Relaxed structures from a DFT study of these cases:
- Mo in place of one Al atom in the top plane of the Al(111) surface
- Mo in place of one Al atom 2.4 Å below the Al(111) surface
- Mo in place of one Al atom 4.7 Å below the Al(111) surface

They can include metastable forms, forms that only their symmetry keeps from distorting, and reference structures, such as a clean host or a free molecule. Many lattices were held, and may come from another functional. Learned potentials proposed many of the starting structures, and made any amorphous part.

A slab (41 Al and 1 Mo atoms), relaxed in rev-vdW-DF2 with the first 14 atoms held:
42
Lattice="7.553 0 0 -3.7765 6.5411 0 0 0 25.2" pbc="T T F"
Al 4.316 0.623 5.5
Al -0.54 1.557 5.5
Al 2.158 2.492 5.5
Al 4.856 3.426 5.5
Al 0 4.361 5.5
Al 2.697 5.295 5.5
Al -2.158 6.23 5.5
Al 5.935 0.311 7.831
Al 1.079 1.246 7.831
Al 3.776 2.18 7.831
Al -1.079 3.115 7.831
Al 1.618 4.049 7.831
Al 4.316 4.984 7.831
Al -0.54 5.918 7.831
Al 2.7 0.937 10.144
Al 5.393 1.871 10.143
Al 0.542 2.804 10.137
Al 3.237 3.736 10.144
Al -1.62 4.671 10.137
Al 1.079 5.61 10.137
Al 0.001 0.001 10.156
Al 4.344 0.628 12.513
Al -0.56 1.579 12.537
Al 2.149 2.47 12.514
Al 4.841 3.45 12.513
Al 0.001 4.363 12.482
Al 2.694 5.269 12.537
Al -2.13 6.242 12.537
Al 5.963 0.326 14.881
Al 1.076 1.222 14.88
Al 3.78 2.186 14.927
Al -1.119 3.175 14.857
Al 1.593 3.99 14.856
Al 4.296 5.007 14.881
Al -0.468 5.931 14.857
Mo 0.002 0.006 16.957
Al 2.637 0.898 17.283
Al 5.468 1.843 17.285
Al 0.541 2.764 17.251
Al 3.233 3.82 17.284
Al -1.654 4.704 17.251
Al 1.123 5.635 17.253

A slab (41 Al and 1 Mo atoms), relaxed in rev-vdW-DF2 with the first 14 atoms held:
42
Lattice="7.553 0 0 -3.7765 6.5411 0 0 0 25.2" pbc="T T F"
Al 4.316 0.623 5.5
Al -0.54 1.557 5.5
Al 2.158 2.492 5.5
Al 4.856 3.426 5.5
Al 0 4.361 5.5
Al 2.697 5.295 5.5
Al -2.158 6.23 5.5
Al 5.935 0.311 7.831
Al 1.079 1.246 7.831
Al 3.776 2.18 7.831
Al -1.079 3.115 7.831
Al 1.618 4.049 7.831
Al 4.316 4.984 7.831
Al -0.54 5.918 7.831
Al 2.69 0.939 10.109
Al 5.396 1.87 10.094
Al -1.612 4.678 10.108
Al 3.778 6.534 10.106
Al 0.539 2.795 10.161
Al 3.246 3.742 10.159
Al 1.07 5.617 10.163
Al 4.26 0.708 12.457
Al -0.577 1.472 12.453
Al 2.095 2.507 12.549
Al 4.954 3.442 12.453
Al 0.041 4.417 12.548
Al 2.725 5.243 12.548
Al -2.156 6.237 12.544
Al 5.927 0.272 14.811
Al 3.748 2.223 14.81
Al -1.028 3.131 14.806
Mo 1.622 4.056 14.818
Al 1.084 1.284 14.894
Al 4.292 4.974 14.893
Al -0.504 5.91 14.893
Al 5.404 1.878 17.146
Al 0.554 2.883 17.241
Al 3.179 3.718 17.242
Al 1.143 5.573 17.244
Al 0.022 0.068 17.293
Al 2.751 0.902 17.293
Al -1.669 4.664 17.289

A slab (41 Al and 1 Mo atoms), relaxed in rev-vdW-DF2 with the first 14 atoms held:
42
Lattice="7.553 0 0 -3.7765 6.5411 0 0 0 25.2" pbc="T T F"
Al 4.316 0.623 5.5
Al -0.54 1.557 5.5
Al 2.158 2.492 5.5
Al 4.856 3.426 5.5
Al 0 4.361 5.5
Al 2.697 5.295 5.5
Al -2.158 6.23 5.5
Al 5.935 0.311 7.831
Al 1.079 1.246 7.831
Al 3.776 2.18 7.831
Al -1.079 3.115 7.831
Al 1.618 4.049 7.831
Al 4.316 4.984 7.831
Al -0.54 5.918 7.831
Al 2.74 0.955 10.139
Al 5.394 1.821 10.139
Al 0.54 2.802 10.139
Al 3.203 3.797 10.071
Al -1.657 4.612 10.073
Al 1.039 5.63 10.14
Al -3.708 6.539 10.072
Mo 4.316 0.622 12.431
Al 4.862 3.393 12.43
Al 2.667 5.304 12.43
Al -2.134 6.252 12.431
Al -0.571 1.545 12.481
Al 2.182 2.47 12.478
Al 0.006 4.39 12.479
Al 5.879 0.263 14.705
Al 3.84 2.155 14.704
Al 4.316 4.983 14.707
Al -0.554 5.987 14.706
Al 0.984 1.235 14.781
Al -1.041 3.202 14.781
Al 1.672 3.971 14.777
Al 7.53 0 17.122
Al 2.703 0.924 17.095
Al 5.388 1.88 17.09
Al 0.544 2.807 17.132
Al 3.263 3.721 17.109
Al -1.606 4.703 17.119
Al 1.097 5.614 17.093
